Relaxed structures: P63mc ZnO(10-10) on Pcca BiGaO3(010)

3 cells of ZnO(10-10) on 1 of BiGaO3(010), with [0001] along [100]; the film is strained by +4.1% and +1.9% in the plane and −3.1% along its normal. The learned potential PET-MAD placed the film on the substrate, for up to three pairs of terminations. DFT then relaxed up to 6 Å on each side of the interface, with the rest of the substrate held and the rest of the film rigid, and the same atoms of each slab alone.

The interface (16 Bi, 16 Ga, 96 O and 48 Zn atoms), relaxed in r2SCAN+rVV10:
176
Lattice="5.4134 0 0 0 9.8779 0 0 0 56" pbc="T T F"
Bi 4.072 3.825 7.384
Bi 4.05 8.764 7.387
O 3.365 0.683 8.077
O 2.163 4.088 8.081
O 4.756 5.623 8.074
O 0.546 9.03 8.081
O 5.036 2.805 9.032
O 3.084 7.744 9.032
Ga 3.898 1.407 9.645
Ga 1.305 3.537 9.57
Ga 4.221 6.343 9.646
Ga 1.401 8.476 9.572
O 2.5 2.376 10.405
O 0.205 7.316 10.404
O 4.879 0.551 10.948
O 0.538 4.495 10.965
O 3.241 5.491 10.951
O 2.169 9.433 10.966
Bi 1.331 1.16 12.178
Bi 4.071 3.86 12.165
Bi 1.375 6.098 12.177
Bi 4.05 8.799 12.162
O 3.219 0.504 13.359
O 2.194 4.435 13.359
O 4.901 5.443 13.359
O 0.512 9.374 13.359
O 0 2.47 14.026
O 2.707 7.408 14.026
Ga 4.06 1.39 14.743
Ga 1.353 3.549 14.743
Ga 4.06 6.329 14.743
Ga 1.353 8.488 14.743
O 2.707 2.47 15.461
O 0 7.408 15.461
O 4.901 0.504 16.128
O 0.512 4.435 16.128
O 3.219 5.443 16.128
O 2.194 9.374 16.128
Bi 1.353 1.125 17.315
Bi 4.06 3.814 17.315
Bi 1.353 6.064 17.315
Bi 4.06 8.753 17.315
O 3.219 0.504 18.502
O 2.194 4.435 18.502
O 4.901 5.443 18.502
O 0.512 9.374 18.502
O 0 2.47 19.169
O 2.707 7.408 19.169
Ga 4.06 1.39 19.887
Ga 1.353 3.549 19.887
Ga 4.06 6.329 19.887
Ga 1.353 8.488 19.887
O 2.707 2.47 20.604
O 0 7.408 20.604
O 4.901 0.504 21.271
O 0.512 4.435 21.271
O 3.219 5.443 21.271
O 2.194 9.374 21.271
Bi 3.995 3.725 22.404
Bi 4.091 8.682 22.433
Bi 1.35 1.048 22.514
Bi 1.363 6.028 22.453
O 2.217 4.457 23.612
O 0.525 9.284 23.623
O 3.154 0.226 23.77
O 5.022 5.101 23.819
O 5.156 2.37 24.181
O 2.994 7.347 24.32
Ga 0.966 3.682 24.753
Ga 1.613 8.491 24.914
Ga 3.854 1.382 25.052
Ga 4.255 6.247 25.114
O 2.261 2.306 25.215
O 0.462 7.087 25.424
O 1.892 9.415 26.437
O 0.656 4.23 26.464
O 3.582 5.647 26.744
O 4.463 1.052 26.757
Bi 1.25 1.428 26.96
Bi 1.507 6.011 27.174
Zn 4.138 4.631 28.575
Zn 4.119 1.259 28.712
O 2.211 4.647 29.015
O 2.224 1.276 29.105
O 2.25 7.774 29.16
Zn 4.122 7.865 29.181
O 4.865 2.98 29.495
Zn 1.457 2.999 29.728
O 4.935 6.171 29.671
O 4.929 9.545 29.655
Zn 1.517 9.451 29.75
Zn 1.489 6.196 30.024
Zn 4.202 2.941 31.411
O 2.213 2.941 31.574
Zn 4.222 6.182 31.583
O 2.231 9.527 31.635
Zn 4.214 9.566 31.56
O 2.255 6.206 31.783
Zn 1.523 1.304 32.425
O 4.928 1.333 32.377
O 4.929 4.535 32.389
O 4.929 7.876 32.379
Zn 1.503 4.521 32.479
Zn 1.514 7.907 32.466
O 2.25 1.288 34.282
Zn 4.253 1.284 34.268
O 2.25 4.581 34.282
Zn 4.253 4.577 34.268
O 2.25 7.873 34.282
Zn 4.253 7.869 34.268
Zn 1.547 2.932 35.141
O 4.957 2.933 35.128
Zn 1.547 6.225 35.141
O 4.957 6.226 35.128
Zn 1.547 9.517 35.141
O 4.957 9.518 35.128
O 2.25 2.935 36.995
Zn 4.253 2.93 36.981
O 2.25 6.227 36.995
Zn 4.253 6.223 36.981
O 2.25 9.52 36.995
Zn 4.253 9.516 36.981
O 4.957 1.287 37.84
O 4.957 4.58 37.84
O 4.957 7.872 37.84
Zn 1.547 1.286 37.854
Zn 1.547 4.578 37.854
Zn 1.547 7.871 37.854
O 2.25 1.288 39.708
Zn 4.253 1.284 39.694
O 2.25 4.581 39.708
Zn 4.253 4.577 39.694
O 2.25 7.873 39.708
Zn 4.253 7.869 39.694
Zn 1.547 2.932 40.566
O 4.957 2.933 40.553
Zn 1.547 6.225 40.566
O 4.957 6.226 40.553
Zn 1.547 9.517 40.566
O 4.957 9.518 40.553
O 2.25 2.935 42.421
Zn 4.253 2.93 42.406
O 2.25 6.227 42.421
Zn 4.253 6.223 42.406
O 2.25 9.52 42.421
Zn 4.253 9.516 42.406
Zn 1.547 1.286 43.279
O 4.957 1.287 43.266
Zn 1.547 4.578 43.279
O 4.957 4.58 43.266
Zn 1.547 7.871 43.279
O 4.957 7.872 43.266
O 2.264 1.291 45.13
Zn 4.27 1.287 45.138
O 2.264 4.583 45.13
Zn 4.27 4.58 45.138
O 2.264 7.876 45.13
Zn 4.27 7.872 45.138
Zn 1.528 2.937 45.92
Zn 1.528 6.229 45.92
Zn 1.528 9.522 45.92
O 4.963 2.935 45.966
O 4.963 6.227 45.966
O 4.963 9.52 45.966
O 2.25 2.939 47.837
O 2.25 6.231 47.837
O 2.25 9.524 47.837
Zn 4.253 2.935 47.918
Zn 4.253 6.228 47.918
Zn 4.253 9.52 47.918
Zn 1.368 1.292 48.333
Zn 1.368 4.585 48.333
Zn 1.368 7.877 48.333
O 4.95 1.29 48.603
O 4.95 4.582 48.603
O 4.95 7.875 48.603

The strained slab of P63mc ZnO(10-10) alone (48 O and 48 Zn atoms), relaxed in r2SCAN+rVV10:
96
Lattice="5.4134 0 0 0 9.8779 0 0 0 33.6" pbc="T T F"
O 2.26 1.281 6.97
O 2.259 4.574 6.97
O 2.259 7.866 6.969
Zn 4.091 1.284 7.243
Zn 4.091 4.575 7.242
Zn 4.091 7.868 7.242
Zn 1.56 2.928 7.657
O 4.97 2.93 7.74
Zn 1.561 6.22 7.657
O 4.971 6.222 7.739
Zn 1.56 9.513 7.657
O 4.97 9.514 7.739
O 2.27 2.925 9.61
O 2.27 6.218 9.609
O 2.27 9.511 9.609
Zn 4.249 2.927 9.657
Zn 4.249 6.22 9.656
Zn 4.249 9.512 9.656
Zn 1.577 1.278 10.439
O 4.983 1.28 10.446
Zn 1.578 4.571 10.438
O 4.984 4.574 10.447
Zn 1.578 7.864 10.438
O 4.984 7.866 10.447
O 2.265 1.28 12.311
Zn 4.268 1.276 12.296
O 2.265 4.572 12.311
Zn 4.268 4.568 12.296
O 2.265 7.865 12.311
Zn 4.268 7.861 12.296
Zn 1.562 2.924 13.169
O 4.972 2.925 13.156
Zn 1.562 6.216 13.169
O 4.972 6.217 13.156
Zn 1.562 9.509 13.169
O 4.972 9.51 13.156
O 2.265 2.926 15.023
Zn 4.268 2.922 15.009
O 2.265 6.219 15.023
Zn 4.268 6.215 15.009
O 2.265 9.511 15.023
Zn 4.268 9.507 15.009
Zn 1.562 1.277 15.882
O 4.972 1.278 15.868
Zn 1.562 4.57 15.882
O 4.972 4.571 15.868
Zn 1.562 7.862 15.882
O 4.972 7.864 15.868
O 2.265 1.28 17.736
Zn 4.268 1.276 17.722
O 2.265 4.572 17.736
Zn 4.268 4.568 17.722
O 2.265 7.865 17.736
Zn 4.268 7.861 17.722
Zn 1.562 2.924 18.594
O 4.972 2.925 18.581
Zn 1.562 6.216 18.594
O 4.972 6.217 18.581
Zn 1.562 9.509 18.594
O 4.972 9.51 18.581
O 2.265 2.926 20.449
Zn 4.268 2.922 20.435
O 2.265 6.219 20.449
Zn 4.268 6.215 20.435
O 2.265 9.511 20.449
Zn 4.268 9.507 20.435
Zn 1.562 1.277 21.307
O 4.972 1.278 21.294
Zn 1.562 4.57 21.307
O 4.972 4.571 21.294
Zn 1.562 7.862 21.307
O 4.972 7.864 21.294
O 2.279 1.282 23.158
Zn 4.285 1.279 23.166
O 2.279 4.575 23.158
Zn 4.285 4.571 23.166
O 2.279 7.867 23.158
Zn 4.285 7.864 23.166
Zn 1.544 2.928 23.948
Zn 1.544 6.221 23.948
Zn 1.544 9.514 23.948
O 4.978 2.926 23.994
O 4.978 6.219 23.994
O 4.978 9.511 23.994
O 2.265 2.93 25.865
Zn 4.268 2.926 25.946
O 2.265 6.223 25.865
Zn 4.268 6.219 25.946
O 2.265 9.515 25.865
Zn 4.268 9.512 25.946
Zn 1.384 1.284 26.361
Zn 1.384 4.576 26.361
Zn 1.384 7.869 26.361
O 4.966 1.281 26.631
O 4.966 4.574 26.631
O 4.966 7.866 26.631
